Relaxed structures from a DFT study of these cases:
- an O vacancy with added H near the interface of orthorhombic Hf0.5Zr0.5O2(100) on amorphous SiO2
- an O vacancy near the interface of orthorhombic Hf0.5Zr0.5O2(100) on amorphous SiO2

They can include metastable forms and reference structures, such as a clean host or a free molecule. Learned potentials proposed many of the starting structures, and made any amorphous part.

A periodic cell (HHf25O173Si37Zr25, charge -3), relaxed in r2SCAN:
261
Lattice="11.3069 0 0 0.0483 11.343 0 0 0 25.8547" pbc="T T T"
O 11.204 10.254 0.04
O 2.89 5.97 0.12
O 9.704 7.973 0.077
O 6.746 1.001 0.209
O 9.323 1.866 0.241
O 4.943 7.584 0.211
O 0.393 6.802 0.286
O 7.282 8.767 0.268
O 4.848 4.045 0.361
O 2.47 10.895 0.379
Zr 9.137 4.1 0.884
Zr 2.407 1.85 0.981
Hf 1.107 5.015 1.028
Hf 3.579 9.276 1.08
Zr 11.275 8.592 1.23
Zr 4.625 5.757 1.292
Zr 6.856 10.581 1.339
Hf 10.478 0.641 1.448
Hf 5.902 2.752 1.382
Hf 8.205 7.299 1.532
O 8.844 10.802 1.733
O 4.233 1.576 1.787
O 10.982 3.596 1.762
O 6.578 6.124 1.767
O 1.881 8.426 1.853
O 7.668 3.295 2.426
O 9.072 5.449 2.445
O 5.237 10.073 2.388
O 0.957 1.089 2.466
O 2.044 3.388 2.473
O 3.104 5.573 2.602
O 9.907 7.971 2.626
O 4.17 7.87 2.667
O 11.057 10.262 2.69
O 6.466 0.992 2.778
O 5.223 4.072 2.942
O 0.643 6.14 2.91
O 7.441 8.971 2.876
O 2.991 10.713 3.048
O 9.785 1.633 3.123
Zr 4.582 0.491 3.635
Zr 0.235 2.877 3.624
Zr 7.127 5.21 3.603
Zr 2.4 7.324 3.617
Zr 9.27 9.764 3.712
Hf 7.921 1.857 4.029
Hf 3.425 4.089 4.008
Hf 10.168 6.349 4.003
Hf 5.686 8.529 3.974
Hf 1.257 10.901 4.001
O 3.492 1.998 4.471
O 10.332 4.232 4.539
O 5.741 6.505 4.493
O 1.237 8.807 4.487
O 8.111 11.15 4.574
O 0.509 1.302 5.04
O 5.081 10.332 5.046
O 7.282 3.576 5.086
O 2.736 5.821 5.099
O 9.524 8.156 5.095
O 6.147 1.311 5.337
O 1.665 3.571 5.253
O 8.505 5.809 5.285
O 3.922 8.1 5.277
O 10.733 10.398 5.276
O 4.643 4.25 5.731
O 0.158 6.548 5.688
O 6.939 8.801 5.691
O 2.492 11.102 5.731
O 9.164 2.027 5.77
Zr 2.298 1.835 6.306
Zr 9.091 4.086 6.311
Zr 4.593 6.344 6.282
Zr 0.07 8.627 6.26
Zr 6.839 10.919 6.289
Hf 10.366 0.64 6.601
Hf 1.343 5.158 6.642
Hf 8.125 7.433 6.606
Hf 3.662 9.688 6.619
Hf 5.835 2.9 6.657
O 6.454 6.226 7.136
O 1.927 8.6 7.126
O 4.12 1.744 7.231
O 10.922 4.005 7.231
O 8.673 10.821 7.163
O 0.824 1.135 7.599
O 7.571 3.454 7.707
O 3.11 5.682 7.66
O 9.876 8.01 7.671
O 5.418 10.24 7.717
O 11.04 10.229 7.83
O 8.859 5.72 7.863
O 4.27 7.998 7.894
O 6.54 1.176 7.972
O 1.938 3.422 7.971
O 0.733 6.382 8.283
O 9.758 1.659 8.42
O 5.213 3.958 8.443
O 7.505 8.581 8.364
O 3.077 10.832 8.393
Zr 7.04 5.174 8.94
Zr 2.482 7.439 8.862
Zr 9.197 9.802 8.871
Zr 4.779 0.641 8.976
Zr 11.315 2.945 9.001
Hf 1.22 10.907 9.099
Hf 10.24 6.534 9.212
Hf 3.396 4.012 9.333
Hf 5.698 8.679 9.317
Hf 7.956 2.06 9.37
O 5.697 6.628 9.71
O 1.244 8.854 9.663
O 3.529 1.923 10.004
O 8.287 11.304 10.037
O 0.63 1.262 10.12
O 10.795 4.67 10.136
O 2.698 5.804 10.194
O 9.629 8.248 10.281
O 10.709 10.461 10.341
O 8.443 6.055 10.381
O 5.033 10.438 10.389
O 6.18 1.439 10.644
O 7.09 3.747 10.569
O 3.817 8.191 10.59
O 1.685 3.497 10.718
O 0.209 6.851 11.017
O 7.008 8.985 10.969
O 4.565 4.283 11.114
O 9.182 2.216 11.153
O 2.174 10.814 11.155
Zr 9.02 4.252 11.378
Zr 4.439 6.359 11.429
Zr 0.167 8.85 11.402
Zr 2.159 1.594 11.519
Hf 9.966 0.448 11.673
Hf 1.063 5.243 11.739
Zr 6.789 10.996 11.677
Hf 8.253 7.583 11.846
Hf 5.878 3.067 12.133
O 6.377 6.389 12.157
H 1.927 8.429 12.244
Hf 3.516 9.625 12.162
O 0.225 1.485 12.645
O 10.8 3.987 12.588
O 2.875 5.879 12.749
O 8.489 11.125 12.668
O 3.506 0.95 12.942
O 9.914 8.246 12.866
O 8.757 5.872 12.982
O 11.015 10.379 12.955
O 6.121 1.286 13.178
O 4.6 7.756 13.164
O 5.223 10.391 13.15
O 1.849 3.236 13.32
O 7.411 3.827 13.286
Si 0.231 2.872 13.446
O 7.282 8.316 13.54
O 4.488 3.427 13.643
Si 6.096 7.264 13.554
O 0.69 5.925 13.709
Si 4.824 0.522 13.791
Si 10.346 9.322 14.001
O 2.708 9.838 14.031
Si 7.807 5.19 14.114
Si 2.179 6.138 14.238
Si 3.102 3.522 14.401
O 6.488 6.065 14.627
O 0.324 8.753 14.791
O 11.014 2.685 14.925
O 2.779 4.918 15.135
O 2.507 7.445 15.12
Si 1.91 8.949 15.087
O 9.239 9.63 15.148
O 4.744 0.693 15.425
O 2.824 2.382 15.536
O 8.696 5.007 15.471
O 0.387 0.296 15.984
Si 11.066 1.755 16.229
Si 4.09 1.853 16.373
O 9.566 7.357 16.456
O 5.049 3.172 16.551
Si 9.276 8.947 16.627
O 1.869 9.575 16.614
O 9.522 1.524 16.666
Si 9.421 5.765 16.698
O 10.808 4.992 17.049
Si 0.628 10.479 17.123
O 7.501 3.071 17.318
O 0.536 2.608 17.366
O 7.857 9.155 17.447
O 10.537 9.659 17.388
Si 6.042 3.587 17.75
O 3.682 1.408 17.888
Si 8.689 2.163 17.887
Si 11.076 3.81 18.137
O 6.103 5.165 18.146
O 8.644 5.573 18.094
O 0.966 11.288 18.493
O 8.034 0.962 18.735
O 9.72 3.104 18.727
Si 7.127 8.91 18.904
Si 7.355 5.803 18.999
O 5.575 2.754 19.055
O 5.51 9.058 19.185
O 7.349 7.373 19.305
Si 4.268 1.848 19.351
O 0.653 4.344 19.35
O 1.321 6.901 19.696
O 7.847 9.94 19.922
Si 8.478 0.057 19.996
Si 0.363 10.947 19.957
O 10.111 11.273 19.992
O 4.728 0.52 20.123
O 0.578 9.366 20.074
O 3.311 2.649 20.401
O 7.481 5.036 20.405
Si 1.169 5.44 20.391
O 3.121 8.727 20.41
Si 1.581 8.236 20.587
Si 4.731 8.782 20.613
O 2.632 5.072 20.931
O 0.991 0.434 21.145
O 5.09 4.348 21.209
O 8.044 0.824 21.321
O 5.24 7.431 21.343
Si 3.578 3.891 21.457
Si 4.698 0.153 21.71
Si 6.601 4.59 21.689
O 0.174 5.556 21.661
O 5.109 9.933 21.691
O 1.089 7.956 22.1
O 7.256 3.223 22.22
O 3.264 0.389 22.339
O 5.751 1.064 22.52
Si 7.26 1.633 22.451
Si 1.699 0.651 22.581
O 6.54 5.746 22.815
Si 0.466 6.639 22.854
Si 5.497 6.994 22.9
O 3.393 3.652 23.044
O 1.411 2.144 23.131
O 4.111 6.627 23.612
O 10.422 6.814 23.699
O 1.241 10.919 23.681
O 8.069 1.363 23.811
O 1.657 6.189 23.812
O 6.194 8.186 23.751
Si 2.51 2.845 24.167
Si 2.857 6.925 24.653
O 3.297 1.694 24.949
O 2.707 8.46 25.105
Si 7.904 1.854 25.327
Si 10.197 6.464 25.303
Si 5.906 8.615 25.28
Si 1.159 11.077 25.286
O 1.884 3.581 25.506
O 10.722 4.825 25.531
O 7.4 3.359 25.634
O 5.231 10.045 25.632
O 0.615 1.213 25.774
O 8.643 5.896 25.763

A periodic cell (HHf25O173Si37Zr25, charge -2, net moment 1 μB), relaxed in r2SCAN:
261
Lattice="11.3069 0 0 0.0483 11.343 0 0 0 25.8547" pbc="T T T"
O 11.197 10.243 0.043
O 2.879 5.978 0.135
O 9.685 7.971 0.058
O 6.744 1.004 0.19
O 4.94 7.6 0.216
O 9.315 1.856 0.253
O 0.363 6.787 0.305
O 7.271 8.791 0.253
O 4.86 4.067 0.366
O 2.455 10.903 0.379
Zr 9.12 4.101 0.913
Zr 2.406 1.839 0.972
Hf 1.095 4.986 0.988
Hf 3.56 9.284 1.077
Zr 11.27 8.588 1.23
Zr 4.631 5.777 1.294
Zr 6.844 10.611 1.328
Hf 10.464 0.619 1.45
Hf 5.902 2.754 1.369
Hf 8.205 7.332 1.468
O 8.822 10.762 1.741
O 4.236 1.577 1.776
O 10.948 3.624 1.783
O 6.585 6.149 1.792
O 1.863 8.428 1.863
O 7.675 3.297 2.423
O 2.032 3.398 2.446
O 5.255 10.083 2.403
O 0.943 1.082 2.467
O 9.008 5.51 2.487
O 3.144 5.581 2.632
O 9.882 7.935 2.609
O 4.157 7.895 2.661
O 11.039 10.239 2.695
O 6.467 1 2.762
O 5.242 4.055 2.95
O 0.665 6.128 2.923
O 7.434 8.838 2.897
O 2.989 10.712 3.043
O 9.781 1.618 3.115
Zr 4.582 0.501 3.632
Zr 0.247 2.86 3.624
Zr 7.095 5.165 3.62
Zr 2.41 7.329 3.624
Zr 9.26 9.728 3.731
Hf 7.928 1.835 4.028
Hf 3.425 4.084 4.013
Hf 10.253 6.314 4.022
Hf 5.637 8.585 3.978
Hf 1.247 10.89 4.002
O 3.481 1.991 4.447
O 10.326 4.231 4.509
O 5.776 6.546 4.479
O 1.221 8.793 4.49
O 8.087 11.122 4.543
O 0.502 1.294 5.047
O 7.29 3.568 5.086
O 2.74 5.819 5.112
O 9.541 8.12 5.076
O 5.058 10.343 5.051
O 1.671 3.566 5.228
O 8.5 5.822 5.25
O 6.172 1.305 5.333
O 3.91 8.1 5.264
O 10.713 10.396 5.28
O 4.666 4.251 5.712
O 0.169 6.53 5.711
O 6.951 8.817 5.669
O 2.463 11.083 5.727
O 9.162 2.011 5.761
Zr 2.308 1.819 6.299
Zr 9.097 4.075 6.31
Zr 4.565 6.352 6.274
Zr 0.064 8.637 6.279
Zr 6.849 10.908 6.305
Hf 10.367 0.64 6.63
Hf 8.111 7.434 6.596
Hf 3.639 9.687 6.637
Hf 5.861 2.889 6.662
Hf 1.352 5.142 6.657
O 6.418 6.236 7.109
O 1.917 8.542 7.13
O 4.146 1.727 7.16
O 10.947 3.976 7.161
O 8.684 10.824 7.165
O 0.832 1.141 7.631
O 7.621 3.439 7.745
O 3.125 5.675 7.691
O 9.882 7.959 7.65
O 5.408 10.239 7.695
O 8.753 5.697 7.845
O 11.049 10.22 7.837
O 1.998 3.406 7.912
O 4.274 7.996 7.885
O 6.524 1.175 7.975
O 7.501 8.566 8.339
O 9.751 1.737 8.422
O 5.227 3.98 8.415
O 0.734 6.258 8.367
O 3.049 10.804 8.373
Zr 6.92 5.231 8.92
Zr 2.497 7.43 8.891
Zr 9.23 9.751 8.9
Zr 4.726 0.648 8.983
Zr 0.186 2.889 8.964
Hf 10.173 6.417 9.175
Hf 1.211 10.853 9.198
Hf 5.698 8.733 9.309
Hf 7.932 1.933 9.357
Hf 3.412 4.028 9.359
O 5.682 6.65 9.692
O 1.202 8.761 9.677
O 10.227 4.328 9.777
O 3.5 1.986 9.879
O 8.215 11.263 9.929
O 0.558 1.234 10.166
O 9.593 8.165 10.242
O 2.745 5.834 10.271
O 7.286 3.706 10.433
O 8.367 5.992 10.402
O 10.708 10.378 10.368
O 5.084 10.464 10.355
O 6.168 1.466 10.647
O 1.54 3.609 10.574
O 3.858 8.231 10.589
O 11.163 6.458 11.048
O 7.014 8.965 10.966
O 4.677 4.337 11.059
O 2.304 10.847 11.069
O 9.161 2.201 11.16
Zr 9.052 4.29 11.485
Zr 4.476 6.437 11.464
Zr 0.18 8.557 11.462
Zr 2.196 1.617 11.567
Hf 10.11 0.44 11.684
Zr 6.807 10.991 11.688
Hf 1.248 5.317 11.832
Hf 8.257 7.575 11.836
Hf 5.898 3.066 12.097
O 6.409 6.404 12.173
Hf 3.489 9.684 12.209
H 1.999 8.389 12.261
O 10.867 4.036 12.536
O 8.536 11.123 12.573
O 0.267 1.515 12.718
O 3.021 5.891 12.857
O 9.901 8.204 12.906
O 3.51 0.873 12.987
O 8.793 5.832 13.004
O 11.038 10.354 12.968
O 6.13 1.304 13.168
O 4.649 7.793 13.19
O 5.277 10.388 13.165
O 1.905 3.353 13.283
O 7.443 3.834 13.252
Si 0.291 2.936 13.439
O 4.546 3.442 13.615
Si 6.131 7.282 13.579
O 7.332 8.312 13.555
Si 4.859 0.514 13.811
O 0.804 5.967 13.771
Si 10.36 9.316 14.006
Si 7.815 5.181 14.142
O 2.706 9.853 14.073
Si 2.287 6.171 14.335
Si 3.168 3.554 14.392
O 6.503 6.062 14.636
O 0.336 8.719 14.795
O 11.09 2.8 14.928
Si 1.908 8.967 15.13
O 9.245 9.639 15.143
O 2.877 4.925 15.196
O 2.57 7.484 15.213
O 4.79 0.703 15.443
O 2.858 2.38 15.481
O 8.705 5.002 15.491
O 0.369 0.343 15.974
Si 11.084 1.821 16.205
Si 4.101 1.862 16.369
O 9.552 7.371 16.462
O 9.524 1.626 16.598
O 5.045 3.19 16.557
Si 9.259 8.964 16.624
O 1.833 9.619 16.64
Si 9.419 5.782 16.721
O 10.812 5.024 17.076
Si 0.59 10.532 17.124
O 7.493 3.097 17.334
O 0.555 2.64 17.366
O 7.835 9.162 17.438
O 10.505 9.7 17.388
Si 6.032 3.602 17.766
O 3.663 1.429 17.879
Si 8.701 2.192 17.861
Si 11.086 3.827 18.147
O 8.631 5.586 18.107
O 6.089 5.178 18.172
O 0.907 11.342 18.496
O 8.086 0.948 18.675
O 9.728 3.114 18.726
Si 7.108 8.924 18.897
Si 7.345 5.821 19.015
O 5.564 2.753 19.061
O 5.489 9.06 19.175
Si 4.247 1.858 19.347
O 7.343 7.393 19.317
O 0.664 4.343 19.367
O 1.312 6.907 19.698
O 7.809 9.97 19.913
Si 8.465 0.075 19.977
Si 0.343 10.956 19.963
O 4.693 0.527 20.12
O 0.579 9.377 20.051
O 10.091 11.255 20.062
O 3.297 2.666 20.401
O 7.479 5.058 20.425
Si 1.172 5.449 20.396
O 3.109 8.739 20.417
Si 1.57 8.247 20.579
Si 4.719 8.793 20.606
O 2.636 5.096 20.946
O 0.996 0.433 21.144
O 5.088 4.358 21.217
O 8.004 0.891 21.267
O 5.22 7.44 21.342
Si 3.575 3.904 21.454
Si 4.689 0.161 21.705
Si 6.594 4.612 21.703
O 0.175 5.558 21.668
O 5.106 9.942 21.685
O 1.073 7.968 22.097
O 7.242 3.253 22.262
O 3.263 0.39 22.361
Si 7.245 1.657 22.438
O 5.741 1.077 22.515
Si 1.695 0.645 22.578
O 6.522 5.769 22.831
Si 0.456 6.65 22.848
Si 5.477 7.013 22.896
O 3.384 3.659 23.043
O 1.404 2.134 23.139
O 4.095 6.648 23.624
O 10.409 6.809 23.698
O 6.17 8.212 23.747
O 1.23 10.915 23.682
O 8.068 1.363 23.793
O 1.634 6.21 23.833
Si 2.507 2.842 24.153
Si 2.844 6.933 24.662
O 3.298 1.706 24.957
O 2.688 8.466 25.132
Si 7.911 1.856 25.308
Si 10.188 6.451 25.292
Si 5.886 8.637 25.272
Si 1.145 11.077 25.281
O 1.87 3.578 25.494
O 10.701 4.809 25.523
O 7.412 3.361 25.635
O 5.214 10.063 25.646
O 0.597 1.208 25.781
O 8.633 5.89 25.774

A periodic cell (HHf25O173Si37Zr25, net moment 1 μB), relaxed in r2SCAN:
261
Lattice="11.3069 0 0 0.0483 11.343 0 0 0 25.8547" pbc="T T T"
O 9.682 7.998 0.015
O 11.188 10.273 0.035
O 6.73 1.07 0.155
O 2.875 6.009 0.165
O 4.942 7.649 0.231
O 9.305 1.887 0.289
O 0.341 6.787 0.322
O 7.26 8.841 0.257
O 4.872 4.114 0.4
O 2.445 10.922 0.378
Hf 1.091 4.977 0.948
Zr 2.418 1.846 0.957
Zr 9.11 4.129 0.951
Hf 3.554 9.301 1.066
Zr 11.292 8.612 1.199
Zr 4.644 5.837 1.3
Zr 6.831 10.699 1.276
Hf 10.464 0.614 1.441
Hf 5.91 2.78 1.36
Hf 8.227 7.404 1.408
O 8.796 10.74 1.741
O 4.251 1.595 1.776
O 10.914 3.691 1.827
O 6.596 6.195 1.855
O 1.862 8.447 1.881
O 7.688 3.325 2.43
O 2.025 3.418 2.436
O 5.321 10.091 2.415
O 0.938 1.094 2.466
O 8.896 5.615 2.587
O 9.909 7.933 2.569
O 6.484 1.03 2.74
O 3.204 5.592 2.665
O 4.16 7.925 2.667
O 11.036 10.242 2.693
O 0.698 6.13 2.938
O 5.285 4.036 3
O 7.481 8.675 2.975
O 3.011 10.726 3.036
O 9.786 1.621 3.113
Zr 4.599 0.516 3.626
Zr 0.26 2.858 3.622
Zr 2.422 7.336 3.627
Zr 7.059 5.122 3.656
Zr 9.267 9.705 3.733
Hf 7.947 1.82 4.022
Hf 3.425 4.086 4.021
Hf 10.306 6.309 4.022
Hf 5.647 8.599 3.975
Hf 1.258 10.89 3.993
O 3.484 1.991 4.451
O 10.329 4.245 4.517
O 5.82 6.539 4.467
O 1.236 8.799 4.502
O 8.078 11.105 4.526
O 0.504 1.291 5.046
O 7.293 3.563 5.063
O 2.749 5.82 5.124
O 9.566 8.101 5.066
O 5.058 10.348 5.054
O 1.674 3.563 5.23
O 8.469 5.837 5.227
O 6.173 1.307 5.324
O 3.94 8.089 5.276
O 10.711 10.393 5.281
O 4.679 4.259 5.714
O 0.179 6.529 5.725
O 6.954 8.819 5.689
O 2.465 11.082 5.731
O 9.162 2.017 5.764
Zr 2.311 1.812 6.298
Zr 9.108 4.088 6.308
Zr 4.569 6.35 6.293
Zr 0.072 8.642 6.284
Zr 6.84 10.909 6.3
Hf 10.371 0.644 6.626
Hf 8.119 7.432 6.598
Hf 3.647 9.686 6.637
Hf 5.855 2.886 6.667
Hf 1.363 5.137 6.66
O 6.431 6.235 7.109
O 1.925 8.554 7.137
O 4.144 1.737 7.173
O 10.944 3.977 7.176
O 8.68 10.833 7.162
O 0.832 1.145 7.63
O 7.622 3.449 7.727
O 3.136 5.674 7.692
O 9.885 7.963 7.655
O 5.412 10.237 7.708
O 11.037 10.226 7.844
O 1.995 3.408 7.927
O 8.786 5.701 7.859
O 4.276 7.99 7.89
O 6.523 1.178 7.966
O 0.747 6.266 8.349
O 7.502 8.558 8.348
O 9.752 1.76 8.428
O 5.236 3.98 8.421
O 3.055 10.815 8.383
Zr 6.937 5.238 8.919
Zr 2.498 7.421 8.888
Zr 9.191 9.753 8.881
Zr 4.73 0.652 8.993
Zr 0.19 2.895 8.974
Hf 10.217 6.439 9.196
Hf 1.218 10.858 9.169
Hf 7.922 1.937 9.339
Hf 5.687 8.731 9.32
Hf 3.422 4.008 9.371
O 5.695 6.646 9.694
O 1.188 8.762 9.662
O 3.498 1.966 9.907
O 10.32 4.394 9.854
O 8.2 11.268 9.92
O 0.55 1.223 10.163
O 2.741 5.82 10.265
O 9.633 8.173 10.258
O 7.297 3.717 10.416
O 8.418 6.001 10.416
O 10.668 10.401 10.366
O 5.056 10.461 10.379
O 6.173 1.469 10.638
O 1.562 3.57 10.601
O 3.851 8.213 10.587
O 0.103 6.633 11.036
O 7.024 8.97 10.956
O 9.153 2.211 11.145
O 4.677 4.317 11.065
O 2.169 10.734 11.112
Zr 0.124 8.755 11.412
Zr 9.03 4.288 11.507
Zr 4.47 6.413 11.46
Zr 2.161 1.558 11.585
Hf 10.081 0.48 11.69
Zr 6.801 10.989 11.686
Hf 1.232 5.253 11.839
Hf 8.245 7.574 11.849
Hf 5.899 3.047 12.106
O 6.406 6.392 12.163
H 1.92 8.347 12.206
Hf 3.498 9.659 12.23
O 10.863 4.008 12.533
O 8.537 11.123 12.575
O 0.234 1.496 12.738
O 2.975 5.878 12.827
O 3.506 0.741 12.944
O 9.914 8.206 12.867
O 11.051 10.318 12.939
O 8.791 5.823 13.008
O 6.114 1.268 13.149
O 7.448 3.822 13.24
O 4.634 7.76 13.181
O 5.301 10.337 13.168
O 1.898 3.295 13.294
Si 0.277 2.918 13.469
O 4.519 3.363 13.582
Si 6.12 7.256 13.581
O 7.324 8.286 13.556
Si 4.861 0.461 13.812
O 0.792 5.874 13.784
Si 10.366 9.285 14.011
O 2.689 9.768 14.053
Si 7.817 5.166 14.156
Si 2.271 6.115 14.341
Si 3.164 3.493 14.402
O 6.488 6.031 14.626
O 0.333 8.673 14.784
O 11.069 2.78 14.948
Si 1.899 8.908 15.144
O 9.248 9.622 15.128
O 2.91 4.881 15.177
O 2.554 7.425 15.217
O 4.784 0.661 15.432
O 2.857 2.321 15.483
O 8.704 4.99 15.493
O 0.378 0.323 15.973
Si 11.077 1.793 16.228
Si 4.107 1.82 16.379
O 9.543 7.361 16.444
O 5.045 3.156 16.535
O 9.521 1.581 16.615
Si 9.252 8.953 16.625
O 1.833 9.586 16.631
Si 9.422 5.774 16.728
O 10.813 5.009 17.067
Si 0.596 10.509 17.124
O 7.49 3.082 17.304
O 0.55 2.622 17.377
O 7.831 9.164 17.43
O 10.509 9.682 17.374
Si 6.032 3.592 17.743
O 3.682 1.39 17.887
Si 8.687 2.178 17.862
Si 11.076 3.815 18.149
O 6.093 5.17 18.137
O 8.635 5.584 18.11
O 0.933 11.306 18.494
O 8.05 0.953 18.687
O 9.713 3.108 18.717
Si 7.103 8.928 18.896
O 5.561 2.762 19.046
Si 7.334 5.818 19.001
O 5.488 9.082 19.185
O 7.317 7.39 19.294
Si 4.26 1.853 19.352
O 0.651 4.338 19.367
O 1.289 6.91 19.698
O 7.828 9.959 19.91
Si 8.464 0.074 19.974
Si 0.341 10.954 19.96
O 10.095 11.288 20.025
O 4.731 0.544 20.146
O 0.549 9.375 20.09
O 3.295 2.663 20.391
O 7.466 5.065 20.416
Si 1.163 5.448 20.388
O 3.096 8.745 20.403
Si 1.562 8.246 20.581
Si 4.705 8.804 20.606
O 2.63 5.101 20.934
O 1.001 0.441 21.133
O 5.08 4.365 21.205
O 8.013 0.874 21.279
O 5.201 7.447 21.347
Si 3.57 3.908 21.434
Si 4.703 0.167 21.727
Si 6.585 4.616 21.692
O 0.18 5.543 21.675
O 5.081 9.94 21.704
O 1.101 7.95 22.111
O 7.229 3.254 22.251
O 3.272 0.425 22.372
Si 7.256 1.66 22.434
Si 1.699 0.656 22.561
O 5.765 1.054 22.559
O 6.505 5.769 22.832
Si 0.462 6.638 22.844
Si 5.469 7.019 22.892
O 3.381 3.67 23.031
O 1.397 2.138 23.145
O 4.092 6.674 23.65
O 10.408 6.798 23.692
O 1.233 10.927 23.674
O 8.107 1.408 23.791
O 6.173 8.216 23.752
O 1.618 6.205 23.869
Si 2.507 2.853 24.133
Si 2.833 6.944 24.669
O 3.304 1.731 24.963
O 2.666 8.476 25.16
Si 7.929 1.91 25.29
Si 10.191 6.456 25.279
Si 5.878 8.676 25.257
Si 1.139 11.105 25.264
O 1.869 3.59 25.484
O 10.684 4.805 25.523
O 7.436 3.412 25.643
O 5.206 10.104 25.636
O 0.59 1.23 25.787
O 8.64 5.909 25.819
